Relaxed crystal structures

PdCu2Sb2 (P63/mmc), relaxed in r2SCAN+rVV10:
{"group": "P6_3/mmc", "cell": {"a": 4.035, "c": 12.991}, "sites": [["Pd", "2c", "1/3", "2/3", 0.25], ["Cu", "4f", "1/3", "2/3", 0.0387], ["Sb", "4e", 0, 0, 0.13]]}

PdCu2Sb2 (P21/c), relaxed in r2SCAN+rVV10:
{"group": "P2_1/c", "cell": {"a": 5.325, "b": 8.72, "c": 7.598, "beta": 90.6}, "sites": [["Pd", "4e", -0.0063, 0.1144, 0.2409], ["Cu", "4e", 0.4917, 0.1654, 0.188], ["Cu", "4e", 0.2608, 0.1383, 0.8907], ["Sb", "4e", 0.2718, 0.0847, 0.5448], ["Sb", "4e", 0.2387, 0.633, 0.5988]]}

PdCu2Sb2 (P21/m), relaxed in r2SCAN+rVV10:
{"group": "P2_1/m", "cell": {"a": 7.661, "b": 3.841, "c": 6.324, "beta": 92.57}, "sites": [["Cu", "2e", 0.3836, 0.25, -0.0097], ["Cu", "2e", 0.8546, 0.25, 0.0135], ["Pd", "2e", 0.1375, 0.25, 0.2789], ["Sb", "2e", 0.118, 0.25, 0.704], ["Sb", "2e", 0.6082, 0.25, 0.6979]]}

PdCu2Sb2 (P21/m), relaxed in r2SCAN+rVV10:
{"group": "P2_1/m", "cell": {"a": 7.256, "b": 4.022, "c": 42.58, "beta": 92.12}, "sites": [["Cu", "2e", 0.0801, 0.25, 0.0191], ["Cu", "2e", 0.7404, 0.25, 0.0015], ["Sb", "2e", 0.4426, 0.25, 0.0348], ["Sb", "2e", 0.8796, 0.75, 0.043], ["Cu", "2e", 0.4038, 0.25, 0.097], ["Cu", "2e", 0.2412, 0.75, 0.058], ["Cu", "2e", 0.0625, 0.25, 0.0788], ["Cu", "2e", 0.5798, 0.75, 0.0758], ["Sb", "2e", 0.7646, 0.25, 0.1131], ["Sb", "2e", 0.2034, 0.75, 0.1201], ["Cu", "2e", 0.7254, 0.25, 0.1766], ["Cu", "2e", 0.5644, 0.75, 0.1359], ["Cu", "2e", 0.3923, 0.25, 0.1567], ["Cu", "2e", 0.9027, 0.75, 0.1533], ["Sb", "2e", 0.0881, 0.25, 0.1871], ["Sb", "2e", 0.5188, 0.75, 0.1993], ["Cu", "2e", 0.035, 0.25, 0.246], ["Cu", "2e", 0.8825, 0.75, 0.2123], ["Cu", "2e", 0.6935, 0.25, 0.2372], ["Cu", "2e", 0.2239, 0.75, 0.2342], ["Sb", "2e", 0.3828, 0.25, 0.2679], ["Sb", "2e", 0.868, 0.75, 0.2743], ["Pd", "2e", 0.6921, 0.25, 0.3033], ["Pd", "2e", 0.2164, 0.75, 0.3], ["Pd", "2e", 0.7285, 0.25, 0.3683], ["Pd", "2e", 0.2207, 0.75, 0.3681], ["Pd", "2e", 0.7366, 0.25, 0.434], ["Pd", "2e", 0.2362, 0.75, 0.4344], ["Pd", "2e", 0.749, 0.25, 0.4998], ["Sb", "2e", 0.0491, 0.25, 0.3355], ["Sb", "2e", 0.5378, 0.75, 0.3367], ["Sb", "2e", 0.4008, 0.25, 0.4015], ["Sb", "2e", 0.9034, 0.75, 0.4016], ["Sb", "2e", 0.0714, 0.25, 0.4671], ["Sb", "2e", 0.5703, 0.75, 0.467]]}

PdCu2Sb2 (P1), relaxed in r2SCAN+rVV10:
{"group": "P1", "cell": {"a": 6.546, "b": 6.46, "c": 35.023, "alpha": 81.27, "beta": 91.81, "gamma": 88.87}, "sites": [["Pd", "1a", 0.5, 0, 0], ["Pd", "1a", -0.0018, 0.4993, 0.0025], ["Pd", "1a", 0.0201, 0.9289, 0.0927], ["Pd", "1a", 0.5203, 0.428, 0.0934], ["Pd", "1a", 0.5379, 0.8511, 0.1869], ["Pd", "1a", 0.038, 0.3505, 0.187], ["Pd", "1a", 0.0562, 0.7722, 0.2808], ["Pd", "1a", 0.5559, 0.2724, 0.2808], ["Pd", "1a", 0.5735, 0.6947, 0.3745], ["Pd", "1a", 0.0734, 0.1942, 0.3746], ["Pd", "1a", 0.0909, 0.6157, 0.4686], ["Pd", "1a", 0.5909, 0.1172, 0.4682], ["Pd", "1a", 0.6089, 0.5413, 0.5623], ["Pd", "1a", 0.1118, 0.0382, 0.562], ["Pd", "1a", 0.1399, 0.4479, 0.6548], ["Pd", "1a", 0.6355, -0.037, 0.6527], ["Sb", "1a", 0.3573, 0.3789, 0.9771], ["Sb", "1a", 0.1237, 0.8853, 0.9696], ["Sb", "1a", 0.6302, 0.6142, 0.0232], ["Sb", "1a", 0.8766, 0.1066, 0.0204], ["Sb", "1a", 0.3874, 0.0736, 0.0703], ["Sb", "1a", 0.1407, 0.5704, 0.0707], ["Sb", "1a", 0.6552, 0.7821, 0.1169], ["Sb", "1a", 0.8987, 0.2828, 0.1174], ["Sb", "1a", 0.4082, 0.2473, 0.1634], ["Sb", "1a", 0.1625, 0.7449, 0.1632], ["Sb", "1a", 0.6689, 0.4552, 0.2109], ["Sb", "1a", 0.9133, -0.0435, 0.2105], ["Sb", "1a", 0.4218, -0.0826, 0.2572], ["Sb", "1a", 0.1776, 0.4153, 0.257], ["Sb", "1a", 0.69, 0.6279, 0.3042], ["Sb", "1a", 0.9342, 0.1291, 0.3046], ["Sb", "1a", 0.4429, 0.0907, 0.3508], ["Sb", "1a", 0.1988, 0.5884, 0.3511], ["Sb", "1a", 0.704, 0.2985, 0.3983], ["Sb", "1a", 0.9483, 0.7998, 0.3983], ["Sb", "1a", 0.4562, 0.7621, 0.4448], ["Sb", "1a", 0.2121, 0.2595, 0.4446], ["Sb", "1a", 0.7238, 0.4729, 0.4918], ["Sb", "1a", 0.9699, -0.0274, 0.4922], ["Sb", "1a", 0.4807, -0.065, 0.5381], ["Sb", "1a", 0.2331, 0.4339, 0.539], ["Sb", "1a", 0.7426, 0.1486, 0.5839], ["Sb", "1a", 0.9846, 0.645, 0.5864], ["Sb", "1a", 0.4981, 0.6074, 0.634], ["Sb", "1a", 0.2505, 0.0864, 0.6336], ["Sb", "1a", 0.7761, 0.307, 0.6765], ["Sb", "1a", 1.0127, -0.2031, 0.6871], ["Cu", "1a", 0.2802, 0.4846, 0.7221], ["Cu", "1a", 0.4183, 0.151, 0.7021], ["Cu", "1a", 0.6548, -0.1948, 0.7237], ["Cu", "1a", 0.9055, 0.4823, 0.7427], ["Cu", "1a", 0.0738, 0.1524, 0.7263], ["Cu", "1a", 0.3074, 0.8291, 0.7454], ["Cu", "1a", 0.5583, 0.4952, 0.768], ["Cu", "1a", 0.7091, 0.1546, 0.7491], ["Cu", "1a", 0.9561, 0.8292, 0.7687], ["Cu", "1a", 0.2008, 0.5075, 0.7902], ["Cu", "1a", 0.3576, 0.1673, 0.7728], ["Cu", "1a", 0.599, 0.8389, 0.7928], ["Cu", "1a", 0.8473, 0.5133, 0.8131], ["Cu", "1a", 1.0013, 0.1714, 0.7961], ["Cu", "1a", 0.247, 0.8486, 0.8167], ["Cu", "1a", 0.4911, 0.521, 0.8368], ["Cu", "1a", 0.647, 0.1794, 0.8193], ["Cu", "1a", 0.8911, 0.8549, 0.8394], ["Cu", "1a", 0.1329, 0.531, 0.8597], ["Cu", "1a", 0.2906, 0.1913, 0.8428], ["Cu", "1a", 0.5395, 0.864, 0.8636], ["Cu", "1a", 0.7772, 0.5373, 0.8832], ["Cu", "1a", 0.9341, 0.1996, 0.8667], ["Cu", "1a", 0.1809, 0.8753, 0.8861], ["Cu", "1a", 0.4184, 0.5471, 0.905], ["Cu", "1a", 0.5818, 0.2061, 0.8896], ["Cu", "1a", 0.8311, 0.8843, 0.9108], ["Cu", "1a", 1.06, 0.5544, 0.9284], ["Cu", "1a", 0.2242, 0.2113, 0.9134], ["Cu", "1a", 0.4765, 0.8916, 0.9321], ["Cu", "1a", 0.6992, 0.5641, 0.9508], ["Cu", "1a", 0.8575, 0.2193, 0.9398]]}

PdSb2 (Pnnm), relaxed in r2SCAN+rVV10:
{"group": "Pnnm", "cell": {"a": 5.303, "b": 6.555, "c": 4.075}, "sites": [["Pd", "2a", 0, 0, 0], ["Sb", "4g", 0.2128, 0.366, 0]]}

PdCu2Sb2 (Pmn21), relaxed in r2SCAN+rVV10:
{"group": "Pmn2_1", "cell": {"a": 4.123, "b": 69.981, "c": 5.18}, "sites": [["Pd", "2a", 0, 0.0235, 0.0001], ["Pd", "2a", 0, 0.1177, 0], ["Pd", "2a", 0, 0.2118, 0.0003], ["Pd", "2a", 0, 0.3058, 0.0037], ["Pd", "2a", 0, 0.647, 0.9929], ["Pd", "2a", 0, 0.7411, 0.0016], ["Pd", "2a", 0, 0.8353, 0], ["Pd", "2a", 0, 0.9294, 0], ["Cu", "2a", 0, 0.3974, 0.4684], ["Cu", "2a", 0, 0.3986, 0.9835], ["Cu", "2a", 0, 0.4283, 0.7199], ["Cu", "2a", 0, 0.4286, 0.2254], ["Cu", "2a", 0, 0.459, 0.4724], ["Cu", "2a", 0, 0.4587, 0.9711], ["Cu", "2a", 0, 0.4893, 0.2208], ["Cu", "2a", 0, 0.4894, 0.7221], ["Cu", "2a", 0, 0.52, 0.4706], ["Cu", "2a", 0, 0.5199, 0.972], ["Cu", "2a", 0, 0.5504, 0.7219], ["Cu", "2a", 0, 0.5507, 0.2203], ["Cu", "2a", 0, 0.5813, 0.4734], ["Cu", "2a", 0, 0.5815, 0.9684], ["Cu", "2a", 0, 0.6117, 0.2206], ["Cu", "2a", 0, 0.6133, 0.7245], ["Sb", "2a", 0, 0.0579, 0.2154], ["Sb", "2a", 0, 0.0833, 0.7844], ["Sb", "2a", 0, 0.152, 0.2155], ["Sb", "2a", 0, 0.1775, 0.7846], ["Sb", "2a", 0, 0.2461, 0.2169], ["Sb", "2a", 0, 0.2716, 0.7867], ["Sb", "2a", 0, 0.3405, 0.2181], ["Sb", "2a", 0, 0.3653, 0.7825], ["Sb", "2a", 0, 0.6813, 0.2193], ["Sb", "2a", 0, 0.7067, 0.7887], ["Sb", "2a", 0, 0.7755, 0.2156], ["Sb", "2a", 0, 0.8009, 0.7846], ["Sb", "2a", 0, 0.8696, 0.2157], ["Sb", "2a", 0, 0.8951, 0.7847], ["Sb", "2a", 0, 0.9637, 0.2156], ["Sb", "2a", 0, 0.9892, 0.7847]]}

PdCu2Sb2 (C2/m), relaxed in r2SCAN+rVV10:
{"group": "C2/m", "cell": {"a": 130.713, "b": 4.118, "c": 5.196, "beta": 91.04}, "sites": [["Pd", "2a", 0, 0, 0], ["Pd", "4i", 0.0504, 0, 0.0227], ["Pd", "4i", 0.1007, 0, 0.0459], ["Pd", "4i", 0.151, 0, 0.0708], ["Pd", "4i", 0.323, 0, 0.4032], ["Pd", "4i", 0.3741, 0, 0.4414], ["Pd", "4i", 0.4244, 0, 0.4658], ["Pd", "4i", 0.4748, 0, 0.4886], ["Cu", "4i", 0.188, 0, 0.3838], ["Cu", "4i", 0.2034, 0, 0.1071], ["Cu", "4i", 0.204, 0, 0.6138], ["Cu", "4i", 0.2198, 0, 0.3608], ["Cu", "4i", 0.22, 0, 0.8662], ["Cu", "4i", 0.2362, 0, 0.12], ["Cu", "4i", 0.2361, 0, 0.619], ["Cu", "4i", 0.2525, 0, 0.3769], ["Cu", "4i", 0.2525, 0, 0.8758], ["Cu", "4i", 0.2688, 0, 0.1331], ["Cu", "4i", 0.2689, 0, 0.634], ["Cu", "4i", 0.2852, 0, 0.3883], ["Cu", "4i", 0.2855, 0, 0.8942], ["Cu", "4i", 0.3025, 0, 0.1562], ["Cu", "4i", 0.3018, 0, 0.6444], ["Sb", "4i", 0.0184, 0, 0.2236], ["Sb", "4i", 0.032, 0, 0.7993], ["Sb", "4i", 0.0688, 0, 0.2463], ["Sb", "4i", 0.0824, 0, 0.8219], ["Sb", "4i", 0.1191, 0, 0.2702], ["Sb", "4i", 0.1328, 0, 0.8454], ["Sb", "4i", 0.1687, 0, 0.3255], ["Sb", "4i", 0.1845, 0, 0.8909], ["Sb", "4i", 0.3418, 0, 0.2119], ["Sb", "4i", 0.3557, 0, 0.6461], ["Sb", "4i", 0.3925, 0, 0.2351], ["Sb", "4i", 0.4061, 0, 0.672], ["Sb", "4i", 0.4428, 0, 0.259], ["Sb", "4i", 0.4564, 0, 0.6957], ["Sb", "4i", 0.4932, 0, 0.2817]]}

PdCu2Sb2 (P-3m1), relaxed in r2SCAN+rVV10:
{"group": "P-3m1", "cell": {"a": 4.362, "c": 5.561}, "sites": [["Pd", "1a", 0, 0, 0], ["Sb", "2d", "1/3", "2/3", 0.2893], ["Cu", "2d", "1/3", "2/3", 0.7971]]}

PdCu2Sb2 (Pmn21), relaxed in PBEsol:
{"group": "Pmn2_1", "cell": {"a": 4.122, "b": 69.907, "c": 5.146}, "sites": [["Pd", "2a", 0, 0.0235, 0.0001], ["Pd", "2a", 0, 0.1175, 0.0001], ["Pd", "2a", 0, 0.2115, 0.0002], ["Pd", "2a", 0, 0.3053, 0.0039], ["Pd", "2a", 0, 0.6475, 0.9948], ["Pd", "2a", 0, 0.7415, 0.0015], ["Pd", "2a", 0, 0.8355, 0], ["Pd", "2a", 0, 0.9295, 0.0001], ["Cu", "2a", 0, 0.3968, 0.4681], ["Cu", "2a", 0, 0.3981, 0.9824], ["Cu", "2a", 0, 0.428, 0.7192], ["Cu", "2a", 0, 0.4282, 0.2246], ["Cu", "2a", 0, 0.4589, 0.4716], ["Cu", "2a", 0, 0.4586, 0.9704], ["Cu", "2a", 0, 0.4894, 0.2201], ["Cu", "2a", 0, 0.4895, 0.7213], ["Cu", "2a", 0, 0.5202, 0.47], ["Cu", "2a", 0, 0.5202, 0.9711], ["Cu", "2a", 0, 0.5509, 0.7211], ["Cu", "2a", 0, 0.5512, 0.2196], ["Cu", "2a", 0, 0.5819, 0.4726], ["Cu", "2a", 0, 0.5822, 0.9677], ["Cu", "2a", 0, 0.6124, 0.2203], ["Cu", "2a", 0, 0.6141, 0.7231], ["Sb", "2a", 0, 0.0577, 0.2173], ["Sb", "2a", 0, 0.0833, 0.7827], ["Sb", "2a", 0, 0.1516, 0.2173], ["Sb", "2a", 0, 0.1773, 0.7826], ["Sb", "2a", 0, 0.2456, 0.2188], ["Sb", "2a", 0, 0.2713, 0.7848], ["Sb", "2a", 0, 0.3396, 0.224], ["Sb", "2a", 0, 0.3646, 0.7862], ["Sb", "2a", 0, 0.6816, 0.2215], ["Sb", "2a", 0, 0.7072, 0.7873], ["Sb", "2a", 0, 0.7757, 0.2174], ["Sb", "2a", 0, 0.8014, 0.7826], ["Sb", "2a", 0, 0.8697, 0.2175], ["Sb", "2a", 0, 0.8953, 0.7829], ["Sb", "2a", 0, 0.9637, 0.2174], ["Sb", "2a", 0, 0.9893, 0.7829]]}

PdCu2Sb2 (P21/m), relaxed in PBEsol:
{"group": "P2_1/m", "cell": {"a": 7.279, "b": 3.996, "c": 42.284, "beta": 92.53}, "sites": [["Cu", "2e", 0.0804, 0.25, 0.0193], ["Cu", "2e", 0.7422, 0.25, 0.0014], ["Sb", "2e", 0.4446, 0.25, 0.0343], ["Sb", "2e", 0.8773, 0.75, 0.0434], ["Cu", "2e", 0.4028, 0.25, 0.097], ["Cu", "2e", 0.2411, 0.75, 0.0582], ["Cu", "2e", 0.0637, 0.25, 0.0791], ["Cu", "2e", 0.5788, 0.75, 0.0761], ["Sb", "2e", 0.766, 0.25, 0.1127], ["Sb", "2e", 0.2003, 0.75, 0.1209], ["Cu", "2e", 0.7245, 0.25, 0.1765], ["Cu", "2e", 0.5639, 0.75, 0.1361], ["Cu", "2e", 0.3909, 0.25, 0.1568], ["Cu", "2e", 0.9001, 0.75, 0.1537], ["Sb", "2e", 0.0895, 0.25, 0.1878], ["Sb", "2e", 0.5147, 0.75, 0.1998], ["Cu", "2e", 0.0333, 0.25, 0.2476], ["Cu", "2e", 0.8784, 0.75, 0.2127], ["Cu", "2e", 0.6929, 0.25, 0.2373], ["Cu", "2e", 0.2183, 0.75, 0.2337], ["Sb", "2e", 0.3815, 0.25, 0.2675], ["Sb", "2e", 0.8583, 0.75, 0.2748], ["Pd", "2e", 0.6849, 0.25, 0.3038], ["Pd", "2e", 0.2087, 0.75, 0.299], ["Pd", "2e", 0.7225, 0.25, 0.3685], ["Pd", "2e", 0.2138, 0.75, 0.3677], ["Pd", "2e", 0.7341, 0.25, 0.434], ["Pd", "2e", 0.2331, 0.75, 0.4343], ["Pd", "2e", 0.7489, 0.25, 0.4998], ["Sb", "2e", 0.0411, 0.25, 0.335], ["Sb", "2e", 0.5289, 0.75, 0.3369], ["Sb", "2e", 0.3973, 0.25, 0.4014], ["Sb", "2e", 0.9004, 0.75, 0.4014], ["Sb", "2e", 0.0687, 0.25, 0.4672], ["Sb", "2e", 0.5679, 0.75, 0.467]]}

PdCu2Sb2 (P63/mmc), relaxed in r2SCAN+rVV10:
{"group": "P6_3/mmc", "cell": {"a": 4.126, "c": 36.746}, "sites": [["Pd", "2a", 0, 0, 0], ["Pd", "4e", 0, 0, 0.1444], ["Cu", "2c", "1/3", "2/3", 0.25], ["Cu", "2d", "1/3", "2/3", 0.75], ["Cu", "4e", 0, 0, 0.0722], ["Cu", "4e", 0, 0, 0.2175], ["Sb", "4f", "1/3", "2/3", 0.0364], ["Sb", "4f", "1/3", "2/3", 0.1804], ["Sb", "4f", "1/3", "2/3", 0.6073]]}

PdCuSb2 (P-3m1), relaxed in r2SCAN+rVV10:
{"group": "P-3m1", "cell": {"a": 4.164, "c": 5.262}, "sites": [["Pd", "1a", 0, 0, 0], ["Cu", "1b", 0, 0, 0.5], ["Sb", "2d", "1/3", "2/3", 0.2499]]}

PdCu2Sb2 (P63/mmc), relaxed in PBEsol:
{"group": "P6_3/mmc", "cell": {"a": 4.123, "c": 36.542}, "sites": [["Pd", "2a", 0, 0, 0], ["Pd", "4e", 0, 0, 0.1442], ["Cu", "2c", "1/3", "2/3", 0.25], ["Cu", "2d", "1/3", "2/3", 0.75], ["Cu", "4e", 0, 0, 0.0721], ["Cu", "4e", 0, 0, 0.2174], ["Sb", "4f", "1/3", "2/3", 0.0362], ["Sb", "4f", "1/3", "2/3", 0.1799], ["Sb", "4f", "1/3", "2/3", 0.6073]]}
